Relaxed crystal structures

La3Sc2Si3O9N3 (R-3c), relaxed in HSE06:
{"group": "R-3c", "cell": {"a": 17.976, "c": 10.805}, "sites": [["La", "18e", 0.1284, 0, 0.25], ["La", "18e", 0.635, 0, 0.25], ["Sc", "6b", 0, 0, 0], ["Sc", "18d", 0.5, 0, 0], ["Si", "36f", 0.1706, 0.2074, 0.0846], ["O", "36f", 0.0937, 0.1017, 0.1096], ["O", "36f", 0.8384, 0.2754, 0.7659], ["N", "36f", 0.2725, 0.0362, 0.6184], ["O", "36f", 0.7911, 0.5861, 0.4995]]}

La6Be3Sc4Si3O24 (I-43d), relaxed in HSE06:
{"group": "I-43d", "cell": {"a": 12.488}, "sites": [["La", "24d", 0.1328, 0, 0.25], ["Sc", "16c", -0.0049, -0.0049, -0.0049], ["Be", "12a", 0.375, 0, 0.25], ["Si", "12b", 0.875, 0, 0.25], ["O", "48e", -0.0419, 0.0467, 0.1584], ["O", "48e", 0.037, -0.0517, -0.1564]]}

SrLa2Sc2Al2SiO12 (I41/acd), relaxed in HSE06:
{"group": "I4_1/acd", "origin": 2, "cell": {"a": 12.686, "c": 12.627}, "sites": [["Sr", "8b", 0, 0.25, 0.125], ["La", "16e", 0.1216, 0, 0.25], ["Sc", "16c", 0, 0, 0], ["Si", "8a", 0, 0.25, 0.375], ["Al", "16e", 0.3732, 0, 0.25], ["O", "32g", -0.0354, 0.0482, 0.1542], ["O", "32g", 0.1544, -0.0312, 0.0497], ["O", "32g", 0.0473, 0.1582, -0.0454]]}

La3Sc2Al2BO12 (I41/acd), relaxed in HSE06:
{"group": "I4_1/acd", "origin": 2, "cell": {"a": 12.617, "c": 12.331}, "sites": [["La", "8b", 0, 0.25, 0.125], ["La", "16e", 0.1206, 0, 0.25], ["Sc", "16c", 0, 0, 0], ["B", "8a", 0, 0.25, 0.375], ["Al", "16e", 0.3717, 0, 0.25], ["O", "32g", -0.0369, 0.0539, 0.1548], ["O", "32g", 0.155, -0.0292, 0.0506], ["O", "32g", 0.0407, 0.1619, -0.0493]]}

La12Sc8Al11BO48 (I-4), relaxed in HSE06:
{"group": "I-4", "cell": {"a": 12.687, "c": 12.603}, "sites": [["La", "4e", 0, 0, 0.2419], ["La", "4f", 0, 0.5, 0.001], ["La", "8g", 0.1244, 0.7476, 0.8756], ["La", "8g", 0.6237, 0.7496, 0.8734], ["Sc", "8g", 0.0009, 0.7515, 0.6248], ["Sc", "8g", 0.0014, 0.7539, 0.1207], ["B", "2a", 0, 0, 0], ["Al", "2b", 0, 0, 0.5], ["Al", "2c", 0, 0.5, 0.25], ["Al", "2d", 0, 0.5, 0.75], ["Al", "8g", 0.8746, 0.7504, 0.8756], ["Al", "8g", 0.3739, 0.7498, 0.8735], ["O", "8g", 0.0388, 0.0877, 0.0741], ["O", "8g", 0.0518, 0.9057, 0.5921], ["O", "8g", 0.9493, 0.5959, 0.6596], ["O", "8g", 0.9497, 0.4034, 0.1597], ["O", "8g", 0.9664, 0.8018, 0.7813], ["O", "8g", 0.965, 0.6971, 0.9696], ["O", "8g", 0.7823, 0.8431, 0.9277], ["O", "8g", 0.7848, 0.6552, 0.8233], ["O", "8g", 0.2849, 0.6537, 0.9249], ["O", "8g", 0.2811, 0.846, 0.8261], ["O", "8g", 0.4647, 0.7999, 0.9689], ["O", "8g", 0.4637, 0.6982, 0.7766]]}

La6Sc4Al5BO24 (I-4c2), relaxed in HSE06:
{"group": "I-4c2", "cell": {"a": 12.664, "c": 12.509}, "sites": [["La", "4a", 0, 0, 0.25], ["La", "4d", 0, 0.5, 0], ["La", "16i", 0.1232, 0.7483, 0.8742], ["Sc", "16i", 0.0005, 0.7557, 0.1203], ["B", "4b", 0, 0, 0], ["Al", "4c", 0, 0.5, 0.25], ["Al", "16i", 0.8735, 0.7505, 0.874], ["O", "16i", 0.04, 0.087, 0.0754], ["O", "16i", 0.9496, 0.4027, 0.1598], ["O", "16i", 0.9647, 0.8031, 0.7781], ["O", "16i", 0.9643, 0.6978, 0.9683], ["O", "16i", 0.7827, 0.8442, 0.9268], ["O", "16i", 0.7813, 0.6543, 0.8252]]}

La6Sc4Ga5BO24 (I-4c2), relaxed in HSE06:
{"group": "I-4c2", "cell": {"a": 12.802, "c": 12.607}, "sites": [["La", "4a", 0, 0, 0.25], ["La", "4d", 0, 0.5, 0], ["La", "16i", 0.1229, 0.747, 0.8735], ["Sc", "16i", 0.0002, 0.7579, 0.1189], ["B", "4b", 0, 0, 0], ["Ga", "4c", 0, 0.5, 0.25], ["Ga", "16i", 0.8734, 0.7509, 0.8736], ["O", "16i", 0.0382, 0.0868, 0.0746], ["O", "16i", 0.9476, 0.3996, 0.1568], ["O", "16i", 0.9681, 0.8059, 0.7754], ["O", "16i", 0.9674, 0.6954, 0.9698], ["O", "16i", 0.7795, 0.8462, 0.9293], ["O", "16i", 0.7772, 0.6519, 0.8241]]}

La6Sc4GaAl4BO24 (I-4c2), relaxed in HSE06:
{"group": "I-4c2", "cell": {"a": 12.685, "c": 12.535}, "sites": [["La", "4a", 0, 0, 0.25], ["La", "4d", 0, 0.5, 0], ["La", "16i", 0.1238, 0.7488, 0.8745], ["Sc", "16i", 0.0007, 0.7569, 0.1196], ["B", "4b", 0, 0, 0], ["Ga", "4c", 0, 0.5, 0.25], ["Al", "16i", 0.874, 0.7504, 0.8737], ["O", "16i", 0.0399, 0.0866, 0.0753], ["O", "16i", 0.9466, 0.3998, 0.1559], ["O", "16i", 0.9652, 0.8031, 0.7779], ["O", "16i", 0.9646, 0.6983, 0.9679], ["O", "16i", 0.7836, 0.8438, 0.9269], ["O", "16i", 0.782, 0.6538, 0.8252]]}

La6Sc4Ga3Al2BO24 (I-4), relaxed in HSE06:
{"group": "I-4", "cell": {"a": 12.743, "c": 12.573}, "sites": [["La", "4e", 0, 0, 0.2501], ["La", "4f", 0, 0.5, 0], ["La", "8g", 0.1241, 0.7478, 0.874], ["La", "8g", 0.6225, 0.7519, 0.874], ["Sc", "8g", 0.0002, 0.7563, 0.1202], ["Sc", "8g", 0.0007, 0.2416, 0.6183], ["B", "2a", 0, 0, 0], ["B", "2b", 0, 0, 0.5], ["Ga", "2c", 0, 0.5, 0.25], ["Ga", "2d", 0, 0.5, 0.75], ["Ga", "8g", 0.8735, 0.7508, 0.8735], ["Al", "8g", 0.3738, 0.7496, 0.8737], ["O", "8g", 0.0382, 0.0873, 0.075], ["O", "8g", 0.04, 0.9139, 0.575], ["O", "8g", 0.9465, 0.4004, 0.1562], ["O", "8g", 0.9477, 0.601, 0.6565], ["O", "8g", 0.9688, 0.8066, 0.7756], ["O", "8g", 0.9677, 0.695, 0.9699], ["O", "8g", 0.779, 0.8461, 0.9298], ["O", "8g", 0.7771, 0.6517, 0.8234], ["O", "8g", 0.4645, 0.6976, 0.7776], ["O", "8g", 0.4641, 0.8012, 0.9678], ["O", "8g", 0.2839, 0.6561, 0.9263], ["O", "8g", 0.282, 0.8459, 0.8258]]}

LaScS3 (Pnma), relaxed in HSE06:
{"group": "Pnma", "cell": {"a": 7.182, "b": 9.62, "c": 6.581}, "sites": [["La", "4c", 0.0925, 0.25, 0.9676], ["Sc", "4b", 0, 0, 0.5], ["S", "4c", 0.4676, 0.25, 0.1174], ["S", "8d", 0.3102, 0.0583, 0.6835]]}

La6Sc4Ga3Al2BO24 (I-4), relaxed in HSEsol:
{"group": "I-4", "cell": {"a": 12.644, "c": 12.478}, "sites": [["La", "4e", 0, 0, 0.2502], ["La", "4f", 0, 0.5, 0.0001], ["La", "8g", 0.1238, 0.7485, 0.8744], ["La", "8g", 0.6227, 0.7513, 0.8744], ["Sc", "8g", 0.0002, 0.756, 0.1206], ["Sc", "8g", 0.0009, 0.2421, 0.6186], ["B", "2a", 0, 0, 0], ["B", "2b", 0, 0, 0.5], ["Ga", "2c", 0, 0.5, 0.25], ["Ga", "2d", 0, 0.5, 0.75], ["Ga", "8g", 0.8735, 0.7506, 0.8735], ["Al", "8g", 0.3737, 0.7497, 0.8737], ["O", "8g", 0.0391, 0.0875, 0.075], ["O", "8g", 0.0406, 0.9136, 0.575], ["O", "8g", 0.946, 0.4001, 0.1566], ["O", "8g", 0.947, 0.6011, 0.6567], ["O", "8g", 0.9683, 0.8069, 0.7755], ["O", "8g", 0.9674, 0.6944, 0.9703], ["O", "8g", 0.7793, 0.8462, 0.93], ["O", "8g", 0.7775, 0.6512, 0.8229], ["O", "8g", 0.4645, 0.697, 0.7777], ["O", "8g", 0.4642, 0.802, 0.9681], ["O", "8g", 0.2837, 0.6562, 0.927], ["O", "8g", 0.2819, 0.8463, 0.825]]}

La6Sc4Ga3Al2BO24 (I-42d), relaxed in HSE06:
{"group": "I-42d", "cell": {"a": 12.746, "c": 12.579}, "sites": [["La", "8c", 0, 0, 0.2579], ["La", "8d", 0.1216, 0.25, 0.125], ["La", "8d", 0.6246, 0.25, 0.125], ["Sc", "16e", 0.0024, 0.7475, 0.8711], ["Ga", "4a", 0, 0, 0], ["Ga", "8d", 0.3744, 0.25, 0.125], ["Al", "8d", 0.8726, 0.25, 0.125], ["B", "4b", 0, 0, 0.5], ["O", "16e", 0.0301, 0.1933, 0.72], ["O", "16e", 0.0375, 0.0884, 0.4262], ["O", "16e", 0.0378, 0.7003, 0.0275], ["O", "16e", 0.0544, 0.5976, 0.3458], ["O", "16e", 0.1524, 0.218, 0.9217], ["O", "16e", 0.1555, 0.7212, 0.8186]]}

La6Sc4Ga3Al2BO24 (C2), relaxed in HSE06:
{"group": "I2", "cell": {"a": 12.734, "b": 12.904, "c": 12.675, "beta": 90.32}, "sites": [["La", "4c", 0.7543, 0.004, 0.8884], ["La", "4c", 0.7491, -0.0006, 0.3764], ["La", "4c", 0.8708, 0.2499, 0.7505], ["La", "2b", 0, 0.8761, 0.5], ["La", "2a", 0, 0.6257, 0], ["La", "4c", 0.3736, 0.25, 0.7536], ["La", "2b", 0, 0.3736, 0.5], ["La", "2a", 0, 0.1312, 0], ["Ga", "4c", 0.1238, 0.2485, 0.7511], ["Ga", "2b", 0, 0.6248, 0.5], ["Ga", "2a", 0, 0.8746, 0], ["Al", "4c", 0.6206, 0.2528, 0.7457], ["Al", "2b", 0, 0.1253, 0.5], ["Al", "2a", 0, 0.3809, 0], ["Ga", "4c", 0.7509, 0.0009, 0.6289], ["B", "4c", 0.7346, 0.9605, 0.1511], ["Sc", "4c", 0.7467, 0.7522, 0.5047], ["Sc", "4c", 0.7467, 0.2475, 0.4971], ["Sc", "4c", 0.5036, 0.9965, 0.7519], ["Sc", "4c", -0.0001, 0.002, 0.7533], ["O", "4c", 0.779, 0.1916, 0.3434], ["O", "4c", 0.7172, 0.8057, 0.348], ["O", "4c", 0.9493, 0.9677, 0.9022], ["O", "4c", 0.5561, 0.0284, 0.9062], ["O", "4c", 0.8142, 0.113, 0.0098], ["O", "4c", 0.709, 0.9061, 0.0592], ["O", "4c", 0.83, 0.9447, 0.2059], ["O", "4c", 0.6608, 0.0221, 0.2029], ["O", "4c", 0.7901, 0.7073, 0.6585], ["O", "4c", 0.7109, 0.3, 0.648], ["O", "4c", 0.4489, 0.9697, 0.5965], ["O", "4c", 0.0494, 0.0355, 0.5969], ["O", "4c", 0.8038, 0.5981, 0.9671], ["O", "4c", 0.6933, 0.4077, 0.9676], ["O", "4c", 0.3457, 0.9477, 0.2769], ["O", "4c", 0.1514, 0.0548, 0.2765], ["O", "4c", 0.9027, 0.2163, 0.5453], ["O", "4c", 0.5944, 0.7965, 0.5556], ["O", "4c", 0.9701, 0.8479, 0.7043], ["O", "4c", 0.5298, 0.1533, 0.7041], ["O", "4c", 0.9029, 0.719, 0.4451], ["O", "4c", 0.5952, 0.2791, 0.4439], ["O", "4c", 0.4722, 0.8437, 0.8048], ["O", "4c", 0.0303, 0.1524, 0.8027]]}
